Relaxed structures from a DFT study of an N vacancy near the interface of SiO2 on Si3N4

They can include metastable forms and reference structures, such as a clean host or a free molecule. Learned potentials proposed many of the starting structures, and made any amorphous part.

A periodic cell (H11N80O75Si97, charge -3), relaxed in r2SCAN:
263
Lattice="11.3 0 0 0 11.3 0 0.0291 0.0511 25.4063" pbc="T T T"
O 6.248 10.077 0.084
N 1.71 6.391 0.23
Si 6.827 8.565 0.228
O 8.889 5.919 0.321
Si 3.168 9.658 0.282
O 10.458 10.543 0.284
N 10.66 7.808 0.354
Si 9.568 2.174 0.644
O 4.958 5.865 0.743
O 11.038 2.848 0.821
N 4.138 8.294 0.787
N 1.619 9.22 0.814
Si 1.118 1.939 0.997
N 3.731 11.077 1.029
Si 6.079 4.74 1.056
N 8.257 3.042 1.25
Si 5.465 10.863 1.23
Si 3.407 3.801 1.332
Si 9.951 6.568 1.372
N 6.227 0.999 1.517
O 2.511 2.479 1.593
N 5.033 3.464 1.664
N 9.211 0.799 1.781
N 6.583 7.895 1.796
N 11.111 5.393 1.861
Si 1.435 6.056 1.868
Si 10.587 11.065 1.863
Si 7.724 1.535 2.038
N 0.642 0.815 2.152
N 2.636 4.947 2.304
N 7.066 5.225 2.4
Si 4.989 8.353 2.366
Si 1.27 9.073 2.548
Si 5.458 2.099 2.649
N 5.183 10.001 2.733
Si 7.975 3.822 2.782
N 10.954 9.703 2.811
Si 3.712 10.934 2.831
Si 7.364 6.875 2.949
N 9.11 7.08 2.853
N 1.421 7.417 2.896
H 10.235 9.01 2.989
Si 10.909 4.513 3.349
N 7.007 2.472 3.364
N 4.272 1.164 3.503
N 2.366 10.075 3.478
H 3.479 7.024 3.592
N 0.849 3.374 3.663
N 9.421 3.743 3.692
N 4.371 7.487 3.716
Si 0.693 1.647 3.775
Si 2.325 4.318 3.876
H 9.728 1.875 4.079
N 10.441 1.225 4.381
N 11.084 5.822 4.47
Si 9.674 6.682 4.498
N 6.808 7.376 4.556
N 3.51 3.489 4.694
Si 1.173 6.945 4.745
N 1.944 1.058 4.801
Si 3.478 1.839 4.91
N 2.347 5.645 4.905
N 8.423 5.527 5.077
Si 1.9 10.616 5.092
H 7.407 2.417 5.24
Si 5.224 7.218 5.197
Si 9.027 3.991 5.43
N 0.318 10.431 5.676
Si 10.279 0.333 5.776
N 9.277 7.771 5.811
Si 7.794 6.832 5.89
N 8.082 2.672 5.967
N 4.912 5.693 6.001
Si 3.405 4.792 6.091
H 10.936 4.9 6.262
N 3.072 10.085 6.296
N 8.922 10.708 6.294
N 4.124 1.548 6.483
H 5.54 10.712 6.452
N 10.224 4.253 6.588
N 5.166 8.288 6.648
Si 9.329 9.096 6.87
Si 3.474 8.488 7.018
Si 4.269 11.203 6.976
N 10.761 0.918 7.288
Si 4.341 3.034 7.434
Si 5.832 5.277 7.412
N 7.083 6.542 7.402
Si 0.385 10.694 7.369
N 2.324 5.282 7.506
Si 7.448 2.505 7.575
N 6.074 3.548 7.602
Si 2.038 6.917 7.85
N 7.781 9.164 7.785
Si 7.985 10.919 7.796
Si 6.44 8.113 7.905
N 10.801 9.328 7.948
N 6.805 0.913 8.001
N 1.647 0.271 8.143
Si 10.317 3.836 8.208
N 0.664 3.215 8.282
Si 0.554 1.556 8.4
N 8.955 2.787 8.507
N 3.349 7.757 8.626
Si 2.073 4.086 8.698
N 4.223 11.05 8.727
N 3.393 3.03 8.93
N 5.044 5.526 8.909
N 0.715 7.066 9.021
N 8.943 11.22 9.197
Si 0.287 8.689 9.311
Si 5.656 0.549 9.395
N 10.303 4.94 9.529
Si 2.613 11.092 9.457
Si 9.425 1.537 9.584
H 5.273 4.785 9.558
Si 4.485 6.96 9.592
N 5.811 8.082 9.558
H 9.389 5.117 9.92
N 1.711 9.662 9.892
N 11.103 1.344 9.97
N 1.754 4.841 10.244
Si 0.33 5.805 10.184
N 6.552 10.632 10.264
N 5.255 1.732 10.439
Si 3.721 2.295 10.502
N 2.395 1.072 10.708
Si 8.096 11.22 10.669
N 10.927 8.767 10.909
Si 5.968 9.165 10.856
N 8.469 1.626 10.991
H 8.829 7.113 11.038
N 3.97 6.456 11.163
Si 0.697 0.938 11.35
Si 2.946 5.034 11.444
Si 1.202 9.291 11.473
N 3.649 3.511 11.823
N 11.197 6.311 11.835
Si 10.015 7.6 11.756
N 4.541 9.196 11.936
O 7.102 8.777 12.002
Si 3.809 7.675 12.347
N 0.947 10.741 12.305
N 8.757 10.812 12.253
N 2.078 8.077 12.417
Si 9.115 1.229 12.488
N 10.813 1.67 12.606
O 2.237 5.481 12.86
Si 1.166 6.683 12.934
O 5.673 4.761 12.992
Si 7.491 10.005 13.017
N 6.135 11.112 13.077
Si 4.564 3.571 13.288
N 9.665 8.201 13.333
Si 4.655 10.289 13.308
H 10.195 9.053 13.495
O 3.298 11.157 13.545
O 8.085 1.692 13.697
O 5.433 2.299 13.737
N 4.692 7.093 13.816
Si 1.725 10.809 13.797
Si 6.043 6.005 13.945
O 7.498 6.787 13.933
Si 6.552 1.2 13.981
Si 0.15 1.95 14.128
O 1.224 3.149 14.216
O 0.836 6.95 14.524
Si 8.459 7.99 14.519
O 0.963 0.64 14.644
O 3.644 3.814 14.682
O 1.522 9.506 14.715
N 7.634 9.494 14.673
N 4.891 9.6 14.921
O 10.303 2.249 15.22
Si 4.542 7.979 15.279
Si 2.284 3.343 15.433
O 6.234 5.222 15.372
O 6.463 0.575 15.508
Si 1.539 8.083 15.451
Si 6.341 10.236 15.625
O 3.059 7.711 15.861
O 9.144 7.794 15.978
O 2.453 1.915 16.264
O 5.624 7.455 16.407
O 1.548 4.392 16.496
Si 10.27 2.016 16.803
O 10.489 5.778 16.82
Si 6.34 6.032 16.752
O 0.801 8.264 16.878
O 8.773 1.569 17.155
Si 9.32 6.811 17.236
O 6.227 9.983 17.246
O 0.1 0.969 17.268
Si 1.709 0.911 17.352
Si 0.219 4.682 17.414
O 7.832 6.155 17.388
O 1.983 10.586 17.485
O 10.612 3.365 17.598
O 5.487 5.17 17.786
Si 1.213 9.269 18.089
O 4.708 2.796 18.326
Si 7.995 1.803 18.539
O 7.3 3.271 18.588
Si 5.865 10.782 18.604
O 4.401 0.166 18.724
O 6.845 0.732 18.729
O 2.279 1.571 18.728
Si 5.814 3.916 18.728
O 9.717 7.513 18.659
O 11.094 9.739 18.731
O 0.578 5.154 18.905
Si 3.851 1.649 19.092
O 2.068 8.387 19.183
Si 9.998 8.855 19.538
O 9.073 1.489 19.694
O 8.565 9.563 19.766
O 6.04 9.847 19.925
O 5.718 4.58 20.191
O 3.793 6.518 20.172
Si 0.726 4.965 20.503
Si 2.482 7.452 20.465
O 3.959 2.124 20.631
O 1.835 3.795 20.67
Si 7.374 9.823 20.855
O 1.299 6.429 20.954
O 10.627 8.738 21.036
Si 4.8 5.588 21.068
Si 8.973 0.979 21.23
O 10.641 4.523 21.277
Si 3.115 3.216 21.476
O 7.673 11.309 21.485
O 10.248 0.054 21.58
O 2.877 8.444 21.687
O 5.745 6.548 21.921
O 8.928 2.4 22.008
O 3.96 4.517 21.957
O 7.258 8.684 21.995
Si 10.84 9.95 22.132
O 1.12 10.258 22.345
Si 10.025 3.526 22.454
O 2.627 2.372 22.733
O 11.257 2.618 22.942
Si 6.773 7.37 22.858
Si 2.169 9.172 22.944
O 8.035 6.41 23.207
O 10.088 9.452 23.457
Si 1.387 2.857 23.632
O 1.45 4.536 23.633
O 9.317 4.305 23.682
O 1.223 8.121 23.729
O 3.649 6.484 23.947
O 3.218 9.765 24.024
Si 8.27 5.32 24.411
N 6.069 7.728 24.363
Si 2.5 5.44 24.517
H 9.429 1.751 24.675
O 1.482 1.785 24.834
O 6.863 4.698 24.966
Si 4.653 7.109 25.106
Si 9.915 9.224 25.058
O 3.287 4.186 25.166
Si 1.023 7.935 25.335
O 8.386 8.848 25.275

A periodic cell (H11N80O75Si97, charge +2, net moment 1 μB), relaxed in r2SCAN:
263
Lattice="11.3 0 0 0 11.3 0 0.0291 0.0511 25.4063" pbc="T T T"
O 6.304 10.222 0.116
O 8.975 5.919 0.338
N 1.8 6.576 0.323
Si 6.828 8.684 0.252
Si 3.183 9.809 0.272
O 10.409 10.643 0.327
N 10.693 7.932 0.397
Si 9.602 2.297 0.764
O 4.917 6.022 0.821
N 4.156 8.466 0.846
N 1.629 9.39 0.832
N 3.737 11.248 1.027
Si 1.183 2.04 1.125
Si 6.064 4.911 1.065
N 8.245 3.139 1.247
Si 5.476 11.014 1.213
O 11.028 3.086 1.299
Si 3.427 3.942 1.353
Si 9.967 6.688 1.353
N 6.217 1.153 1.556
O 2.585 2.576 1.631
N 5.042 3.633 1.722
N 9.239 0.933 1.887
N 11.191 5.588 1.907
Si 1.507 6.228 1.931
N 6.588 8.053 1.869
Si 10.587 11.139 1.877
Si 7.719 1.653 2.068
N 0.66 0.892 2.23
N 2.616 5.019 2.394
N 7.078 5.36 2.404
Si 5.011 8.545 2.415
Si 1.312 9.285 2.542
Si 5.467 2.265 2.669
Si 10.968 4.136 2.734
N 5.2 10.205 2.748
Si 7.978 3.964 2.766
N 9.13 7.178 2.846
Si 3.733 11.134 2.818
H 10.288 9.064 2.926
N 10.971 9.816 2.869
Si 7.378 6.993 2.956
N 1.497 7.629 2.955
N 7.023 2.62 3.403
N 9.53 3.783 3.532
N 2.421 10.248 3.504
N 4.235 1.406 3.559
N 0.888 3.383 3.685
H 3.497 7.353 3.726
N 4.429 7.723 3.844
H 9.727 1.49 3.934
Si 0.752 1.647 3.891
Si 2.251 4.42 3.953
Si 9.731 6.719 4.43
N 10.508 1.231 4.519
N 11.215 6.102 4.632
Si 1.236 7.086 4.618
N 6.848 7.357 4.643
N 2.433 5.903 4.819
N 1.999 1.13 4.982
N 8.514 5.487 4.97
H 5.7 10.926 5.002
Si 3.507 1.97 5.058
H 7.488 2.672 5.082
N 3.313 3.644 5.076
Si 2.09 10.665 5.176
Si 9.315 4.047 5.257
Si 5.283 7.376 5.296
N 0.497 10.296 5.714
Si 10.343 0.156 5.779
N 8.209 2.83 5.821
N 9.303 7.68 5.833
Si 7.871 6.721 5.882
Si 3.316 5.138 5.986
N 4.877 5.789 6.124
H 11.013 5.082 6.236
N 3.439 10.125 6.241
N 8.96 10.517 6.236
Si 4.99 11.163 6.255
N 4.413 1.502 6.473
N 10.393 4.318 6.545
N 5.366 8.382 6.852
Si 9.415 8.935 6.909
N 10.769 0.741 7.305
Si 7.73 2.929 7.388
N 2.335 5.18 7.417
Si 5.834 5.231 7.441
N 7.16 6.362 7.413
Si 0.432 10.543 7.396
N 6.216 11.159 7.537
N 6.145 3.455 7.624
Si 3.924 9.034 7.574
Si 7.875 10.646 7.621
N 7.994 8.935 7.92
Si 4.764 2.341 7.972
Si 6.64 7.945 8.024
N 10.816 9.215 7.974
Si 10.439 3.812 8.143
N 1.685 0.111 8.174
N 0.694 3.036 8.284
Si 0.546 1.365 8.427
N 9.041 2.81 8.428
Si 2.078 3.927 8.529
Si 2.095 6.455 8.519
N 3.336 7.584 8.481
N 3.402 2.993 8.793
N 5.027 5.399 8.924
N 4.044 10.203 8.914
N 8.516 0.111 9.008
N 0.585 6.934 9.086
Si 5.441 11.16 9.111
Si 0.161 8.563 9.389
N 5.043 1.459 9.473
Si 9.354 1.497 9.53
Si 2.523 10.796 9.512
H 5.423 4.794 9.636
N 10.343 4.766 9.576
Si 4.551 6.885 9.583
N 5.888 7.941 9.614
N 11.022 1.144 9.944
N 1.574 9.447 9.928
N 1.923 5.023 9.956
H 9.508 4.597 10.12
Si 3.626 2.13 10.327
Si 0.263 5.696 10.281
N 6.412 10.518 10.326
N 2.399 0.909 10.644
Si 7.897 11.28 10.627
N 8.418 1.655 10.945
N 10.821 8.573 10.981
Si 5.966 9.012 10.971
N 4.019 6.405 11.13
H 8.77 6.848 11.201
Si 3.073 4.951 11.322
Si 0.601 0.774 11.383
Si 1.113 9.1 11.539
N 3.757 3.368 11.602
N 11.186 6.12 11.913
Si 9.943 7.406 11.884
O 7.147 8.674 12.035
N 4.532 9.069 11.975
N 8.679 10.789 12.121
N 0.945 10.601 12.291
Si 9.077 1.176 12.449
Si 3.803 7.567 12.398
N 2.052 7.883 12.375
N 10.79 1.555 12.575
O 2.258 5.261 12.696
O 5.586 4.702 12.967
Si 1.21 6.482 12.969
Si 7.511 9.94 13.032
N 6.122 11.022 13.04
Si 4.538 3.465 13.246
Si 4.655 10.189 13.349
N 9.636 8.047 13.432
O 3.287 11.058 13.505
O 5.422 2.181 13.562
O 8.055 1.614 13.651
H 10.295 8.777 13.688
N 4.62 6.982 13.848
Si 1.726 10.69 13.811
Si 6.53 1.109 13.966
Si 5.987 5.901 13.997
O 7.415 6.732 13.982
Si 0.115 1.83 14.136
O 1.185 3.03 14.175
O 0.957 6.765 14.548
O 0.924 0.506 14.616
O 3.586 3.666 14.574
Si 8.392 7.912 14.609
O 1.555 9.33 14.636
N 7.633 9.466 14.684
N 4.898 9.508 14.925
O 10.242 2.117 15.179
Si 4.546 7.895 15.326
Si 2.235 3.243 15.414
O 6.178 5.085 15.39
O 6.408 0.524 15.482
Si 1.571 7.962 15.496
Si 6.321 10.185 15.671
O 3.085 7.638 15.948
O 9.063 7.761 16.062
O 2.405 1.836 16.245
O 1.534 4.343 16.425
O 5.695 7.37 16.366
Si 10.215 1.974 16.789
O 10.522 5.794 16.833
Si 6.345 5.918 16.775
O 0.782 8.222 16.864
O 8.707 1.576 17.135
O 0.052 0.938 17.259
Si 9.303 6.747 17.299
O 6.144 9.961 17.271
Si 1.659 0.875 17.387
Si 0.223 4.648 17.387
O 7.845 6.011 17.382
O 10.58 3.356 17.502
O 1.942 10.554 17.471
O 5.438 5.141 17.818
Si 1.181 9.237 18.089
Si 7.942 1.802 18.533
O 4.633 2.802 18.452
O 7.24 3.26 18.612
Si 5.801 10.783 18.64
O 6.805 0.714 18.705
O 2.213 1.565 18.747
O 9.67 7.458 18.722
O 11.053 9.685 18.713
O 4.341 0.168 18.788
Si 5.765 3.909 18.801
O 0.63 5.063 18.88
Si 3.772 1.639 19.183
O 2.064 8.383 19.172
Si 9.961 8.833 19.562
O 9.044 1.503 19.67
O 8.535 9.553 19.782
O 6.003 9.848 19.95
O 3.794 6.545 20.224
O 5.712 4.608 20.251
Si 0.696 4.984 20.491
Si 2.47 7.469 20.467
O 3.83 2.086 20.739
O 1.766 3.808 20.804
O 1.266 6.454 20.921
Si 7.346 9.855 20.858
Si 4.792 5.614 21.123
O 10.61 8.781 21.062
Si 8.941 1.016 21.208
O 10.566 4.601 21.229
O 7.65 0.044 21.475
O 10.229 0.118 21.59
Si 3.074 3.244 21.572
O 2.846 8.48 21.692
O 8.887 2.441 21.989
O 3.936 4.55 22.014
O 5.73 6.562 22.014
O 7.224 8.751 22.036
Si 10.826 10.016 22.119
Si 9.948 3.605 22.389
O 1.105 10.329 22.361
O 2.595 2.507 22.921
O 11.21 2.759 22.926
Si 6.751 7.448 22.887
Si 2.169 9.25 22.926
O 8.046 6.546 23.277
O 10.09 9.54 23.481
Si 1.29 3.047 23.663
O 9.245 4.348 23.661
O 1.366 4.716 23.748
O 1.24 8.207 23.763
O 3.648 6.619 23.988
O 3.217 9.855 24.03
Si 8.273 5.407 24.408
N 6.064 7.841 24.417
Si 2.492 5.593 24.55
H 9.853 1.928 24.8
O 1.192 2.05 24.955
O 6.85 4.846 25.011
Si 4.639 7.256 25.145
Si 9.908 9.313 25.057
O 3.268 4.332 25.213
Si 1.049 8.078 25.355
O 8.406 8.895 25.364

A periodic cell (H11N80O75Si97, net moment 1 μB), relaxed in r2SCAN:
263
Lattice="11.3 0 0 0 11.3 0 0.0291 0.0511 25.4063" pbc="T T T"
O 6.242 10.201 0.119
Si 6.805 8.68 0.237
O 8.895 5.958 0.328
N 1.722 6.51 0.264
Si 3.149 9.785 0.269
O 10.414 10.66 0.301
N 10.649 7.915 0.375
Si 9.532 2.302 0.657
O 4.924 5.991 0.793
N 4.111 8.424 0.82
N 1.59 9.336 0.787
O 10.99 2.992 0.885
Si 1.069 2.078 1.034
N 3.708 11.215 1.032
Si 6.043 4.853 1.061
Si 5.436 10.986 1.241
N 8.205 3.153 1.26
Si 9.929 6.664 1.348
Si 3.381 3.911 1.366
N 6.178 1.12 1.577
O 2.453 2.619 1.667
N 4.998 3.591 1.728
N 9.173 0.927 1.823
N 6.549 8.036 1.837
N 11.117 5.528 1.886
Si 1.436 6.173 1.876
Si 10.534 11.191 1.865
Si 7.686 1.656 2.055
N 0.58 0.959 2.203
N 2.633 5.065 2.383
N 7.032 5.335 2.407
Si 4.957 8.501 2.387
Si 1.217 9.249 2.486
Si 5.437 2.231 2.7
Si 7.951 3.94 2.784
N 10.902 9.822 2.813
N 5.133 10.15 2.772
Si 3.68 11.112 2.829
Si 7.322 6.972 2.929
N 9.071 7.149 2.853
N 1.383 7.582 2.918
H 10.192 9.101 2.899
Si 10.883 4.623 3.329
N 6.991 2.6 3.401
N 2.296 10.261 3.403
N 4.217 1.366 3.601
H 3.47 7.129 3.59
N 0.811 3.507 3.719
N 9.425 3.835 3.669
Si 0.637 1.782 3.809
N 4.345 7.605 3.763
Si 2.258 4.425 3.925
H 9.623 1.72 4.069
N 10.434 1.287 4.476
N 11.05 5.957 4.49
Si 9.575 6.71 4.474
Si 1.101 7.045 4.587
N 6.791 7.393 4.59
N 1.895 1.241 4.868
N 2.288 5.872 4.864
N 3.316 3.668 5.021
Si 1.884 10.815 4.991
Si 3.452 1.994 5.074
N 8.375 5.521 5.087
H 7.424 2.445 5.202
Si 5.224 7.227 5.197
Si 9.043 4.004 5.413
N 0.387 10.375 5.646
Si 10.319 0.257 5.78
N 9.251 7.732 5.839
N 8.11 2.672 5.934
Si 7.765 6.822 5.921
N 3.26 10.358 5.933
Si 3.244 5.117 6.028
N 4.846 5.718 6.088
H 10.853 5.027 6.336
N 8.969 10.606 6.279
H 5.677 10.806 6.265
N 4.207 1.665 6.623
N 10.2 4.299 6.609
N 5.128 8.325 6.644
Si 3.534 8.86 6.642
Si 4.416 11.287 6.816
Si 9.329 9.009 6.923
N 2.235 8.007 7.039
N 10.783 0.774 7.315
N 7.015 6.544 7.413
Si 0.412 10.541 7.356
Si 7.541 2.46 7.532
N 2.409 5.219 7.523
Si 5.833 5.241 7.458
N 6.14 3.519 7.626
N 7.737 9.12 7.801
Si 8.046 10.852 7.752
N 6.865 0.835 7.891
Si 6.361 8.108 7.935
N 10.807 9.196 7.958
N 1.691 0.126 8.104
Si 4.727 2.578 8.093
N 0.661 3.112 8.218
Si 10.331 3.778 8.2
Si 2.334 6.825 8.241
Si 0.599 1.435 8.376
N 9.008 2.686 8.487
N 4.288 10.82 8.534
Si 2.012 4.025 8.671
N 3.319 3.046 8.921
N 5.085 5.423 8.967
Si 5.724 0.321 9.181
N 0.857 6.93 9.158
N 8.93 11.138 9.191
Si 0.351 8.552 9.305
Si 2.681 10.914 9.378
N 10.322 4.866 9.538
N 5.552 8.086 9.502
Si 9.474 1.433 9.585
Si 4.308 6.807 9.571
N 5.162 1.804 9.68
H 5.578 4.901 9.684
N 1.849 9.464 9.857
N 11.17 1.228 9.954
H 9.433 4.913 10.019
N 1.758 4.71 10.252
Si 0.338 5.69 10.271
N 6.49 10.594 10.276
Si 3.643 2.232 10.432
N 2.502 0.915 10.633
Si 8.083 11.146 10.668
N 10.998 8.679 10.898
Si 5.872 9.093 10.866
N 8.497 1.546 10.979
H 8.878 7.073 11.011
N 3.984 6.335 11.199
Si 0.727 0.801 11.359
Si 2.97 4.909 11.453
Si 1.288 9.154 11.468
N 3.733 3.37 11.774
Si 10.049 7.54 11.769
N 11.192 6.208 11.888
O 7.074 8.696 11.924
N 4.5 9.117 11.963
N 8.74 10.708 12.217
N 1.048 10.628 12.27
Si 3.828 7.56 12.392
N 2.099 7.929 12.417
Si 9.142 1.116 12.485
N 10.848 1.532 12.587
O 2.232 5.319 12.856
O 5.671 4.682 12.998
Si 1.185 6.554 12.976
Si 7.479 9.889 13
N 6.136 11.022 13.042
Si 4.599 3.472 13.307
N 9.663 8.147 13.328
Si 4.655 10.213 13.345
H 10.218 8.974 13.532
O 3.327 11.13 13.55
O 8.117 1.576 13.684
O 5.487 2.193 13.658
N 4.706 7.005 13.834
Si 1.768 10.719 13.81
O 7.513 6.706 13.909
Si 6.585 1.089 13.98
Si 6.065 5.917 13.967
Si 0.168 1.842 14.129
O 1.262 3.021 14.178
Si 8.465 7.905 14.528
O 0.944 0.509 14.638
O 0.88 6.852 14.552
O 3.663 3.697 14.659
O 1.617 9.385 14.676
N 7.61 9.399 14.652
N 4.886 9.521 14.93
O 10.312 2.174 15.189
Si 4.559 7.895 15.305
Si 2.288 3.254 15.426
O 6.26 5.141 15.388
O 6.47 0.481 15.493
Si 1.578 7.995 15.484
Si 6.337 10.146 15.652
O 3.09 7.603 15.902
O 9.15 7.742 15.98
O 2.45 1.838 16.255
O 1.557 4.333 16.449
O 5.693 7.401 16.382
Si 10.262 1.989 16.788
O 10.539 5.776 16.823
Si 6.379 5.968 16.768
O 0.812 8.241 16.875
O 8.754 1.579 17.127
O 0.089 0.943 17.265
Si 9.346 6.773 17.256
O 6.191 9.933 17.264
Si 1.697 0.879 17.38
Si 0.246 4.649 17.399
O 7.872 6.085 17.389
O 1.98 10.561 17.488
O 10.613 3.351 17.55
O 5.484 5.162 17.803
Si 1.208 9.25 18.096
O 4.676 2.81 18.38
Si 7.979 1.802 18.518
O 7.276 3.262 18.593
Si 5.843 10.777 18.61
O 4.386 0.175 18.736
O 6.846 0.71 18.683
O 2.256 1.567 18.743
O 9.715 7.496 18.674
O 11.085 9.717 18.727
Si 5.8 3.916 18.765
O 0.622 5.104 18.89
Si 3.825 1.649 19.13
O 2.074 8.384 19.183
Si 9.985 8.849 19.547
O 9.065 1.506 19.67
O 8.551 9.556 19.77
O 6.023 9.86 19.938
O 5.73 4.602 20.222
O 3.803 6.534 20.196
Si 0.726 4.974 20.497
Si 2.486 7.461 20.469
O 3.92 2.111 20.676
O 1.819 3.803 20.725
O 1.293 6.443 20.941
Si 7.364 9.855 20.851
Si 4.806 5.607 21.094
O 10.613 8.768 21.054
Si 8.964 1.016 21.208
O 10.625 4.563 21.268
O 7.669 0.044 21.469
Si 3.113 3.235 21.512
O 10.244 0.103 21.573
O 2.872 8.469 21.69
O 8.919 2.436 21.992
O 3.96 4.54 21.986
O 5.729 6.573 21.977
O 7.235 8.744 22.021
Si 10.832 10.001 22.118
O 1.112 10.309 22.337
Si 9.992 3.578 22.437
O 2.619 2.441 22.806
Si 6.747 7.441 22.874
Si 2.168 9.229 22.92
O 11.226 2.7 22.985
O 8.023 6.51 23.25
O 10.089 9.531 23.472
Si 1.359 2.947 23.651
O 9.259 4.351 23.669
O 1.426 4.629 23.681
O 1.22 8.177 23.72
O 3.636 6.584 23.977
O 3.203 9.838 24.023
Si 8.245 5.385 24.405
N 6.049 7.832 24.394
Si 2.488 5.538 24.526
H 9.424 1.846 24.702
O 1.439 1.906 24.892
O 6.823 4.804 24.987
Si 4.631 7.224 25.129
Si 9.893 9.332 25.059
O 3.271 4.301 25.215
Si 1.004 8.034 25.312
O 8.376 8.938 25.335
